Relaxed structures from a DFT study of Ti on Si's site at the Lomer edge dislocation in Si (Fd-3m)

They can include metastable forms and reference structures, such as a clean host or a free molecule. Learned potentials proposed many of the starting structures, and made any amorphous part.

The defect in the dipole's cell (Si559Ti), relaxed in r2SCAN:
560
Lattice="19.118 -19.3038 -1.9265 19.1181 19.3038 1.9234 0 0 15.3992" pbc="T T T"
Si 19.161 -17.242 -0.002
Si 21.191 -15.866 -0.002
Si 17.334 -15.845 -0.002
Si 15.881 -11.683 -0.001
Si 19.617 -11.742 -0.002
Si 23.463 -11.734 -0.002
Si 12.093 -11.602 -0.001
Si 25.446 -10.371 -0.002
Si 14.017 -10.324 -0.001
Si 17.772 -10.321 -0.001
Si 21.543 -10.349 -0.002
Si 8.274 -6.467 0
Si 12.115 -6.471 -0.001
Si 15.822 -6.318 -0.001
Si 19.535 -6.191 -0.001
Si 23.403 -6.163 0
Si 27.357 -6.036 -0.002
Si 31.28 -6.038 -0.003
Si 10.195 -5.234 -0.001
Si 6.493 -5.016 0
Si 13.899 -5.022 -0.001
Si 17.577 -4.822 -0.001
Si 21.402 -4.802 -0.001
Si 25.3 -4.736 -0.001
Si 33.341 -4.742 -0.004
Si 29.32 -4.574 -0.003
Si 9.009 -1.238 -0.001
Si 11.393 -1.241 0
Si 5.411 -0.761 0
Si 14.995 -0.762 0
Si 1.539 -0.705 0.001
Si 18.881 -0.701 0.003
Si 35.907 -0.664 -0.002
Si 22.779 -0.647 0.014
Si 31.991 -0.564 -0.014
Si 26.756 -0.531 -0.021
Si 18.845 -18.591 1.924
Si 17.553 -14.489 1.92
Si 21.381 -14.496 1.922
Si 19.512 -13.112 1.921
Si 23.387 -13.137 1.922
Si 15.798 -12.997 1.921
Si 10.19 -9.013 1.921
Si 14.032 -9.029 1.918
Si 17.778 -8.984 1.923
Si 21.548 -8.956 1.922
Si 25.449 -8.935 1.922
Si 29.314 -8.929 1.922
Si 8.262 -7.743 1.924
Si 12.121 -7.748 1.922
Si 15.879 -7.637 1.922
Si 19.625 -7.562 1.923
Si 23.469 -7.57 1.922
Si 27.378 -7.485 1.922
Si 10.198 -3.989 1.924
Si 6.587 -3.715 1.924
Si 13.811 -3.72 1.923
Si 17.398 -3.461 1.923
Si 21.233 -3.428 1.923
Si 25.189 -3.329 1.922
Si 33.472 -3.347 1.923
Si 29.341 -3.113 1.922
Si 8.511 -2.472 1.924
Si 11.889 -2.476 1.924
Si 4.988 -2.094 1.925
Si 15.412 -2.099 1.923
Si 19.211 -2.054 1.923
Si 23.086 -2.019 1.923
Si 35.572 -2.018 1.922
Si 27.1 -1.886 1.923
Si 31.585 -1.895 1.922
Ti 26.911 1.835 1.922
Si 7.936 1.898 1.924
Si 12.466 1.896 1.924
Si 3.922 2.026 1.925
Si 16.488 2.026 1.924
Si 20.392 2.074 1.924
Si 34.438 2.109 1.922
Si 24.193 2.152 1.924
Si 30.857 2.508 1.923
Si 10.198 3.11 1.924
Si 6.035 3.344 1.924
Si 14.365 3.342 1.924
Si 18.336 3.443 1.924
Si 22.196 3.518 1.924
Si 28.8 3.572 1.922
Si 32.816 3.723 1.922
Si 25.749 3.954 1.923
Si 8.256 7.482 1.924
Si 12.133 7.481 1.924
Si 16.041 7.57 1.924
Si 19.881 7.572 1.924
Si 23.606 7.642 1.923
Si 27.371 7.742 1.923
Si 10.195 8.924 1.924
Si 14.059 8.933 1.924
Si 17.955 8.961 1.924
Si 21.719 9.001 1.923
Si 25.457 9.017 1.923
Si 29.304 9.005 1.923
Si 23.682 13.001 1.923
Si 16.114 13.137 1.923
Si 19.975 13.117 1.923
Si 18.111 14.503 1.923
Si 21.929 14.493 1.923
Si 29.206 5.063 3.721
Si 19.192 -17.246 3.848
Si 21.209 -15.865 3.848
Si 17.38 -15.843 3.848
Si 15.878 -11.684 3.844
Si 19.615 -11.742 3.845
Si 23.463 -11.734 3.846
Si 12.074 -11.622 3.804
Si 25.446 -10.371 3.847
Si 10.192 -10.289 3.849
Si 14.003 -10.339 3.826
Si 17.77 -10.321 3.846
Si 21.542 -10.349 3.846
Si 8.275 -6.468 3.849
Si 12.116 -6.472 3.847
Si 15.822 -6.318 3.845
Si 19.535 -6.192 3.846
Si 23.403 -6.163 3.845
Si 27.357 -6.037 3.847
Si 31.28 -6.038 3.848
Si 10.196 -5.235 3.848
Si 6.493 -5.017 3.849
Si 13.9 -5.023 3.847
Si 17.577 -4.822 3.846
Si 21.402 -4.802 3.846
Si 25.3 -4.736 3.846
Si 33.341 -4.741 3.849
Si 29.32 -4.574 3.848
Si 9.009 -1.238 3.849
Si 11.393 -1.241 3.849
Si 5.411 -0.76 3.849
Si 14.995 -0.762 3.847
Si 1.539 -0.704 3.849
Si 18.88 -0.703 3.844
Si 35.906 -0.663 3.846
Si 22.778 -0.647 3.833
Si 7.547 0.547 3.849
Si 12.855 0.545 3.849
Si 3.601 0.671 3.85
Si 16.807 0.67 3.848
Si 20.7 0.718 3.846
Si 24.601 0.795 3.848
Si 34.096 0.762 3.848
Si 10.195 4.571 3.849
Si 6.164 4.741 3.849
Si 14.225 4.739 3.849
Si 18.12 4.81 3.848
Si 32.985 5.021 3.841
Si 8.23 6.034 3.849
Si 12.159 6.033 3.848
Si 16.115 6.168 3.849
Si 19.976 6.204 3.848
Si 31.123 6.366 3.803
Si 21.721 10.334 3.85
Si 25.456 10.3 3.848
Si 14.06 10.369 3.849
Si 17.957 10.351 3.85
Si 16.038 11.736 3.849
Si 23.614 11.69 3.849
Si 12.133 11.819 3.849
Si 19.876 11.752 3.849
Si 22.119 15.849 3.849
Si 18.293 15.872 3.849
Si 20.31 17.255 3.848
Si 31.99 -0.564 3.858
Si 26.755 -0.532 3.866
Si 30.574 1.24 3.858
Si 21.936 4.838 3.864
Si 25.572 5.102 3.906
Si 23.648 6.367 3.876
Si 27.409 6.473 3.853
Si 28.238 1.246 3.959
Si 18.845 -18.59 5.773
Si 17.571 -14.485 5.772
Si 21.389 -14.495 5.772
Si 19.524 -13.107 5.772
Si 23.392 -13.136 5.772
Si 15.821 -12.989 5.774
Si 10.196 -9.008 5.774
Si 14.027 -9.04 5.755
Si 17.778 -8.984 5.77
Si 21.548 -8.956 5.77
Si 25.448 -8.936 5.771
Si 29.314 -8.93 5.772
Si 8.265 -7.741 5.774
Si 12.126 -7.745 5.772
Si 15.874 -7.643 5.764
Si 19.624 -7.561 5.77
Si 23.469 -7.57 5.769
Si 27.377 -7.486 5.772
Si 10.198 -3.989 5.773
Si 6.587 -3.715 5.773
Si 13.811 -3.721 5.772
Si 17.394 -3.464 5.771
Si 21.23 -3.424 5.766
Si 25.17 -3.346 5.775
Si 33.467 -3.347 5.777
Si 29.323 -3.114 5.774
Si 8.511 -2.473 5.773
Si 11.888 -2.476 5.774
Si 4.988 -2.093 5.774
Si 15.41 -2.098 5.772
Si 19.206 -2.053 5.771
Si 23.079 -2.008 5.767
Si 35.567 -2.015 5.772
Si 27.066 -1.903 5.789
Si 31.573 -1.902 5.78
Si 7.939 1.897 5.774
Si 12.456 1.895 5.773
Si 3.934 2.025 5.774
Si 16.462 2.021 5.773
Si 20.321 2.055 5.772
Si 24.121 2.111 5.778
Si 34.512 2.1 5.772
Si 27.621 2.464 5.825
Si 30.999 2.49 5.781
Si 10.196 3.11 5.773
Si 6.041 3.344 5.774
Si 14.352 3.341 5.773
Si 18.301 3.438 5.773
Si 22.126 3.465 5.776
Si 25.713 3.733 5.78
Si 32.921 3.73 5.774
Si 29.296 3.994 5.753
Si 8.256 7.482 5.773
Si 12.133 7.481 5.773
Si 16.04 7.57 5.774
Si 19.881 7.57 5.775
Si 23.596 7.663 5.797
Si 27.385 7.752 5.774
Si 10.195 8.924 5.773
Si 14.059 8.933 5.774
Si 17.955 8.96 5.774
Si 21.709 9.012 5.783
Si 25.46 9.017 5.773
Si 23.683 13.002 5.773
Si 16.114 13.137 5.775
Si 19.975 13.117 5.775
Si 18.111 14.503 5.774
Si 21.929 14.494 5.774
Si 19.193 -17.246 7.698
Si 21.211 -15.864 7.698
Si 17.383 -15.84 7.698
Si 15.89 -11.676 7.699
Si 19.623 -11.74 7.697
Si 23.466 -11.733 7.697
Si 12.116 -11.564 7.699
Si 25.447 -10.371 7.697
Si 10.194 -10.287 7.699
Si 14.038 -10.3 7.699
Si 17.78 -10.315 7.699
Si 21.547 -10.346 7.696
Si 8.277 -6.466 7.699
Si 12.119 -6.471 7.698
Si 15.814 -6.331 7.697
Si 19.533 -6.192 7.694
Si 23.395 -6.171 7.696
Si 27.353 -6.041 7.698
Si 31.277 -6.039 7.697
Si 10.199 -5.235 7.698
Si 6.495 -5.016 7.699
Si 13.901 -5.022 7.698
Si 17.57 -4.83 7.696
Si 21.4 -4.801 7.693
Si 25.29 -4.749 7.698
Si 33.339 -4.744 7.7
Si 29.314 -4.578 7.698
Si 9.007 -1.24 7.698
Si 11.389 -1.243 7.699
Si 5.41 -0.761 7.699
Si 14.983 -0.766 7.697
Si 1.537 -0.705 7.699
Si 18.855 -0.712 7.698
Si 22.731 -0.664 7.697
Si 35.9 -0.663 7.697
Si 26.668 -0.547 7.707
Si 31.959 -0.542 7.698
Si 7.546 0.547 7.699
Si 12.848 0.545 7.698
Si 3.602 0.671 7.699
Si 16.791 0.668 7.698
Si 20.665 0.71 7.698
Si 24.538 0.768 7.701
Si 34.092 0.769 7.698
Si 28.122 1.239 7.729
Si 30.5 1.247 7.699
Si 10.196 4.571 7.698
Si 6.167 4.742 7.698
Si 14.223 4.739 7.698
Si 18.118 4.808 7.698
Si 21.932 4.823 7.7
Si 25.606 5.037 7.701
Si 33.012 5.028 7.698
Si 29.303 5.227 7.691
Si 8.231 6.034 7.698
Si 12.159 6.033 7.698
Si 16.114 6.167 7.699
Si 19.979 6.2 7.698
Si 23.677 6.323 7.7
Si 27.394 6.478 7.698
Si 31.219 6.466 7.692
Si 21.717 10.341 7.706
Si 25.46 10.301 7.698
Si 14.06 10.368 7.699
Si 17.957 10.35 7.7
Si 16.038 11.734 7.7
Si 23.616 11.689 7.698
Si 12.133 11.817 7.699
Si 19.873 11.756 7.703
Si 18.289 15.875 7.698
Si 22.118 15.851 7.698
Si 20.307 17.256 7.698
Si 18.845 -18.59 9.623
Si 17.572 -14.485 9.623
Si 21.39 -14.494 9.623
Si 19.524 -13.107 9.623
Si 23.392 -13.135 9.622
Si 15.821 -12.989 9.623
Si 10.196 -9.008 9.624
Si 14.028 -9.038 9.642
Si 17.779 -8.981 9.626
Si 21.546 -8.957 9.623
Si 25.447 -8.937 9.623
Si 29.314 -8.931 9.622
Si 8.265 -7.741 9.624
Si 12.126 -7.744 9.625
Si 15.875 -7.641 9.632
Si 19.626 -7.557 9.624
Si 23.465 -7.572 9.623
Si 27.376 -7.489 9.622
Si 10.197 -3.99 9.624
Si 6.586 -3.716 9.624
Si 13.808 -3.722 9.624
Si 17.388 -3.468 9.621
Si 21.22 -3.435 9.622
Si 25.163 -3.351 9.622
Si 33.463 -3.342 9.622
Si 29.317 -3.115 9.622
Si 8.509 -2.473 9.623
Si 11.886 -2.477 9.624
Si 4.987 -2.094 9.624
Si 15.406 -2.099 9.623
Si 19.199 -2.059 9.622
Si 23.062 -2.021 9.622
Si 35.566 -2.016 9.622
Si 27.059 -1.909 9.622
Si 31.568 -1.894 9.622
Si 7.939 1.897 9.624
Si 12.454 1.895 9.623
Si 3.935 2.025 9.624
Si 16.456 2.021 9.623
Si 20.313 2.054 9.623
Si 24.108 2.106 9.623
Si 34.514 2.103 9.621
Si 27.612 2.48 9.622
Si 30.996 2.479 9.622
Si 10.195 3.11 9.624
Si 6.042 3.344 9.624
Si 14.348 3.342 9.624
Si 18.296 3.437 9.623
Si 22.12 3.464 9.623
Si 25.698 3.734 9.622
Si 32.917 3.726 9.622
Si 29.303 3.989 9.622
Si 8.257 7.482 9.623
Si 12.133 7.481 9.624
Si 16.041 7.57 9.624
Si 19.882 7.567 9.623
Si 23.612 7.635 9.623
Si 27.382 7.753 9.623
Si 10.195 8.923 9.623
Si 14.059 8.932 9.624
Si 17.957 8.958 9.624
Si 21.722 8.995 9.623
Si 25.459 9.017 9.623
Si 23.684 13.002 9.622
Si 16.113 13.136 9.625
Si 19.971 13.124 9.623
Si 18.107 14.507 9.624
Si 21.929 14.494 9.623
Si 19.192 -17.246 11.548
Si 21.209 -15.865 11.547
Si 17.38 -15.842 11.548
Si 19.615 -11.742 11.55
Si 23.462 -11.734 11.548
Si 25.445 -10.371 11.548
Si 10.193 -10.288 11.548
Si 17.77 -10.319 11.55
Si 21.542 -10.348 11.549
Si 8.275 -6.468 11.55
Si 23.396 -6.17 11.548
Si 27.353 -6.041 11.546
Si 31.278 -6.039 11.547
Si 10.196 -5.235 11.55
Si 6.493 -5.016 11.549
Si 25.291 -4.748 11.546
Si 33.34 -4.744 11.545
Si 29.314 -4.577 11.546
Si 9.007 -1.24 11.548
Si 11.389 -1.243 11.549
Si 5.41 -0.761 11.549
Si 14.983 -0.765 11.548
Si 1.537 -0.705 11.549
Si 18.854 -0.712 11.547
Si 22.731 -0.665 11.548
Si 35.899 -0.663 11.546
Si 26.667 -0.546 11.537
Si 31.959 -0.542 11.546
Si 7.546 0.547 11.549
Si 12.848 0.545 11.549
Si 3.602 0.671 11.549
Si 16.791 0.668 11.548
Si 20.664 0.709 11.547
Si 24.538 0.768 11.545
Si 34.092 0.769 11.546
Si 28.122 1.239 11.515
Si 30.5 1.247 11.545
Si 10.195 4.571 11.549
Si 6.167 4.742 11.549
Si 14.223 4.739 11.549
Si 18.118 4.808 11.549
Si 21.932 4.822 11.546
Si 25.606 5.037 11.543
Si 33.012 5.028 11.546
Si 8.231 6.034 11.549
Si 12.159 6.033 11.549
Si 16.114 6.167 11.549
Si 19.979 6.2 11.548
Si 23.677 6.322 11.545
Si 27.394 6.478 11.547
Si 17.958 10.349 11.548
Si 21.717 10.341 11.54
Si 25.46 10.301 11.547
Si 14.059 10.368 11.549
Si 16.039 11.733 11.548
Si 23.616 11.689 11.547
Si 12.132 11.817 11.549
Si 19.873 11.756 11.544
Si 18.289 15.874 11.549
Si 22.117 15.85 11.548
Si 20.307 17.256 11.548
Si 15.878 -11.683 11.552
Si 12.074 -11.622 11.593
Si 14.004 -10.338 11.57
Si 12.115 -6.471 11.551
Si 15.822 -6.317 11.552
Si 19.535 -6.189 11.551
Si 13.899 -5.022 11.55
Si 17.577 -4.82 11.551
Si 21.401 -4.799 11.552
Si 29.303 5.227 11.553
Si 31.219 6.466 11.552
Si 27.621 2.464 13.418
Si 23.597 7.662 13.449
Si 18.845 -18.591 13.473
Si 17.553 -14.488 13.475
Si 21.38 -14.495 13.473
Si 19.512 -13.111 13.474
Si 23.386 -13.137 13.473
Si 15.798 -12.996 13.475
Si 10.19 -9.013 13.477
Si 14.033 -9.029 13.479
Si 17.778 -8.984 13.474
Si 21.548 -8.956 13.474
Si 25.448 -8.936 13.473
Si 29.314 -8.93 13.472
Si 8.262 -7.743 13.475
Si 12.121 -7.748 13.475
Si 15.879 -7.636 13.475
Si 19.625 -7.561 13.474
Si 23.469 -7.57 13.475
Si 27.377 -7.486 13.472
Si 10.197 -3.988 13.474
Si 6.586 -3.715 13.474
Si 13.81 -3.719 13.475
Si 17.396 -3.459 13.476
Si 21.231 -3.422 13.479
Si 25.171 -3.346 13.469
Si 33.467 -3.347 13.467
Si 29.323 -3.114 13.47
Si 8.509 -2.472 13.474
Si 11.887 -2.475 13.474
Si 4.987 -2.094 13.475
Si 15.41 -2.097 13.474
Si 19.208 -2.05 13.476
Si 23.08 -2.008 13.479
Si 35.567 -2.016 13.471
Si 27.066 -1.902 13.455
Si 31.573 -1.903 13.464
Si 7.939 1.897 13.474
Si 12.456 1.895 13.474
Si 3.934 2.025 13.474
Si 16.462 2.021 13.474
Si 20.321 2.054 13.474
Si 24.12 2.111 13.468
Si 34.512 2.1 13.471
Si 30.999 2.49 13.463
Si 10.196 3.11 13.474
Si 6.041 3.344 13.474
Si 14.352 3.341 13.474
Si 18.302 3.438 13.474
Si 22.126 3.465 13.47
Si 25.713 3.733 13.465
Si 32.921 3.729 13.47
Si 29.295 3.993 13.492
Si 8.256 7.482 13.474
Si 12.133 7.48 13.474
Si 16.04 7.57 13.473
Si 19.881 7.57 13.471
Si 27.385 7.752 13.471
Si 10.194 8.923 13.474
Si 14.059 8.932 13.474
Si 17.956 8.959 13.473
Si 21.709 9.012 13.462
Si 25.461 9.017 13.472
Si 23.682 13.002 13.472
Si 16.114 13.136 13.472
Si 19.975 13.117 13.472
Si 18.111 14.503 13.473
Si 21.928 14.494 13.473
Si 28.239 1.246 15.284
Si 25.572 5.102 15.339
Si 7.546 0.547 15.399
Si 12.855 0.545 15.399
Si 3.601 0.671 15.399
Si 16.807 0.67 15.399
Si 20.701 0.719 15.401
Si 24.602 0.795 15.399
Si 34.096 0.762 15.394
Si 30.574 1.239 15.387
Si 10.195 4.572 15.399
Si 6.164 4.742 15.399
Si 14.225 4.739 15.399
Si 18.12 4.809 15.399
Si 21.935 4.838 15.382
Si 32.985 5.021 15.403
Si 8.229 6.034 15.399
Si 12.159 6.033 15.399
Si 16.115 6.168 15.399
Si 19.976 6.204 15.399
Si 23.648 6.366 15.37
Si 31.123 6.367 15.44
Si 27.409 6.473 15.392
Si 21.721 10.334 15.396
Si 25.456 10.3 15.397
Si 14.06 10.368 15.398
Si 17.957 10.351 15.398
Si 16.039 11.735 15.398
Si 23.614 11.689 15.397
Si 12.133 11.817 15.398
Si 19.876 11.751 15.398
Si 22.117 15.85 15.398
Si 18.29 15.873 15.398
Si 20.307 17.256 15.398
Si 29.206 5.063 15.523
